Relaxed surfaces of Mn3WO6 (R-3)

Miller indices refer to the conventional cell with roughly a = 8.9 Å, c = 10.5 Å. A slab's termination, or an adsorbate's site, needn't be the most stable one. Unless it was free, the lattice is the bulk crystal's, which may come from another functional.

A (01-12) slab with H added as an adsorbate (HMn12O24W4, net moment 19 μB), relaxed in r2SCAN+U with the first 13 atoms held:
41
Lattice="6.2148 0 0 0.0044 8.8773 0 0 0 22.4001" pbc="T T F"
O 6.043 7.788 6.216
O 3.315 3.409 6.266
Mn 4.397 6.698 6.472
Mn 5.405 3.497 6.651
O 5.334 1.528 6.757
O 2.492 6.043 6.753
Mn 3.261 1.445 7.163
O 0.939 3.842 7.624
W 2.691 4.471 7.705
O 4 8.347 7.674
W 5.947 8.871 7.674
O 1.476 0.672 7.815
O 4.665 5.081 7.761
Mn 2.356 7.579 8.702
O 3.137 2.872 8.862
O 0.219 7.406 8.879
Mn 6.155 5.325 9.223
O 2.327 5.444 9.318
O 5.567 0.942 9.419
Mn 1.119 2.23 9.558
Mn 4.36 2.35 10.425
O 6.091 3.638 10.504
O 3.118 7.885 10.636
Mn 5.4 8.104 10.71
O 5.186 6.013 11.036
Mn 3.049 5.808 11.177
O 1.924 1.66 11.386
O 4.452 0.881 12.036
O 3.926 3.931 12.115
W 2.684 0.061 12.213
O 0.668 8.293 12.199
W 5.671 4.615 12.306
O 1.412 5.166 12.261
Mn 2.172 3.218 12.831
Mn 0.003 1.155 12.94
O 0.061 3.113 13.229
Mn 1.027 6.788 13.527
O 2.844 7.667 13.508
O 5.538 5.733 13.715
O 2.135 1.391 13.909
H 2.51 1.105 14.745

A (01-12) slab with H added as an adsorbate (HMn12O24W4, net moment 21 μB), relaxed in r2SCAN+U with the first 13 atoms held:
41
Lattice="6.2148 0 0 0.0044 8.8773 0 0 0 22.4001" pbc="T T F"
O 6.043 7.788 6.216
O 3.315 3.409 6.266
Mn 4.397 6.698 6.472
Mn 5.405 3.497 6.651
O 5.334 1.528 6.757
O 2.492 6.043 6.753
Mn 3.261 1.445 7.163
O 0.939 3.842 7.624
W 2.691 4.471 7.705
O 4 8.347 7.674
W 5.947 8.871 7.674
O 1.476 0.672 7.815
O 4.665 5.081 7.761
Mn 2.356 7.579 8.696
O 3.135 2.873 8.859
O 0.217 7.406 8.885
Mn 6.153 5.324 9.226
O 2.327 5.444 9.319
O 5.566 0.943 9.414
Mn 1.109 2.237 9.555
Mn 4.356 2.345 10.414
O 6.071 3.64 10.508
O 3.127 7.886 10.637
Mn 5.401 8.111 10.713
O 5.18 6.019 11.045
Mn 3.038 5.816 11.188
O 1.902 1.659 11.377
O 4.419 0.903 12.026
O 3.907 3.937 12.129
W 2.666 0.064 12.212
W 5.65 4.621 12.309
O 1.387 5.17 12.254
O 0.632 8.327 12.25
Mn 2.135 3.208 12.799
Mn 6.146 1.164 13.017
O 0.048 3.119 13.241
Mn 0.999 6.788 13.534
O 2.829 7.637 13.478
O 5.516 5.732 13.726
O 2.084 1.362 13.893
H 2.478 1.092 14.725

A (01-12) slab with H added as an adsorbate (HMn12O24W4, net moment 21 μB), relaxed in r2SCAN+U with the first 13 atoms held:
41
Lattice="6.2148 0 0 0.0044 8.8773 0 0 0 22.4001" pbc="T T F"
O 6.043 7.788 6.216
O 3.315 3.409 6.266
Mn 4.397 6.698 6.472
Mn 5.405 3.497 6.651
O 5.334 1.528 6.757
O 2.492 6.043 6.753
Mn 3.261 1.445 7.163
O 0.939 3.842 7.624
W 2.691 4.471 7.705
O 4 8.347 7.674
W 5.947 8.871 7.674
O 1.476 0.672 7.815
O 4.665 5.081 7.761
Mn 2.372 7.564 8.712
O 3.181 2.874 8.794
O 0.236 7.394 8.868
Mn 6.17 5.347 9.162
O 2.341 5.418 9.35
O 5.58 0.881 9.447
Mn 1.156 2.145 9.523
Mn 4.23 2.115 10.412
O 5.977 3.516 10.478
O 3.086 7.962 10.611
Mn 5.476 8.062 10.768
O 5.214 5.955 11.015
O 2.275 1.725 11.154
Mn 3.073 5.863 11.276
W 5.733 4.416 12.121
O 4.546 0.759 12.2
O 1.356 5.032 12.197
O 0.746 8.202 12.229
W 2.723 0.001 12.283
O 3.943 4.003 12.347
Mn 2.223 3.02 12.793
Mn 6.211 0.99 13.237
O 0.117 3.022 13.198
O 3.106 7.165 13.189
Mn 1.183 6.668 13.489
O 2.083 1.093 13.681
O 5.582 5.754 13.719
H 4.75 6.278 13.706

A (01-12) slab with H added as an adsorbate (HMn12O24W4, net moment 21 μB), relaxed in r2SCAN+U with the first 13 atoms held:
41
Lattice="6.2148 0 0 0.0044 8.8773 0 0 0 22.4001" pbc="T T F"
O 6.043 7.788 6.216
O 3.315 3.409 6.266
Mn 4.397 6.698 6.472
Mn 5.405 3.497 6.651
O 5.334 1.528 6.757
O 2.492 6.043 6.753
Mn 3.261 1.445 7.163
O 0.939 3.842 7.624
W 2.691 4.471 7.705
O 4 8.347 7.674
W 5.947 8.871 7.674
O 1.476 0.672 7.815
O 4.665 5.081 7.761
O 3.162 2.87 8.801
Mn 2.4 7.578 8.771
O 0.263 7.392 8.866
Mn 6.191 5.312 9.17
O 2.361 5.439 9.332
O 5.556 0.863 9.48
Mn 1.184 2.125 9.554
Mn 4.308 2.289 10.394
O 6.143 3.548 10.394
O 3.115 7.839 10.742
Mn 5.594 8.05 10.765
O 5.309 5.986 11.08
O 2.315 1.517 11.157
Mn 3.159 5.685 11.202
O 3.968 3.765 11.935
W 5.828 4.435 12.149
O 1.538 5.068 12.325
O 0.841 8.262 12.254
W 2.842 8.859 12.344
O 4.58 0.594 12.366
Mn 2.276 3.031 12.748
O 0.131 3.008 13.216
Mn 0.102 1.006 13.304
O 3.031 7.383 13.446
Mn 1.126 6.648 13.513
O 2.165 1.147 13.696
O 5.549 5.723 13.808
H 4.714 6.216 13.837

A (01-12) slab with H added as an adsorbate (HMn12O24W4, net moment 21 μB), relaxed in r2SCAN+U with the first 13 atoms held:
41
Lattice="6.2148 0 0 0.0044 8.8773 0 0 0 22.4001" pbc="T T F"
O 6.043 7.788 6.216
O 3.315 3.409 6.266
Mn 4.397 6.698 6.472
Mn 5.405 3.497 6.651
O 5.334 1.528 6.757
O 2.492 6.043 6.753
Mn 3.261 1.445 7.163
O 0.939 3.842 7.624
W 2.691 4.471 7.705
O 4 8.347 7.674
W 5.947 8.871 7.674
O 1.476 0.672 7.815
O 4.665 5.081 7.761
Mn 2.362 7.567 8.703
O 3.183 2.895 8.807
O 0.226 7.397 8.879
Mn 6.145 5.317 9.219
O 2.328 5.441 9.326
O 5.575 0.901 9.449
Mn 1.12 2.227 9.524
Mn 4.314 2.265 10.427
O 6.045 3.604 10.508
O 2.995 7.875 10.701
Mn 5.513 8.084 10.766
O 5.182 5.996 11.043
O 2.29 1.707 11.124
Mn 3.053 5.783 11.195
O 4.553 0.768 12.146
W 2.71 0.108 12.228
O 3.932 3.918 12.223
O 1.404 5.074 12.218
W 5.682 4.541 12.285
O 0.75 8.23 12.28
Mn 2.165 3.069 12.759
Mn 6.193 1.026 13.244
O 0.101 3.038 13.205
O 3.063 7.28 13.434
Mn 1.105 6.672 13.506
O 2.08 1.123 13.682
O 5.546 5.725 13.691
H 3.923 6.912 13.701
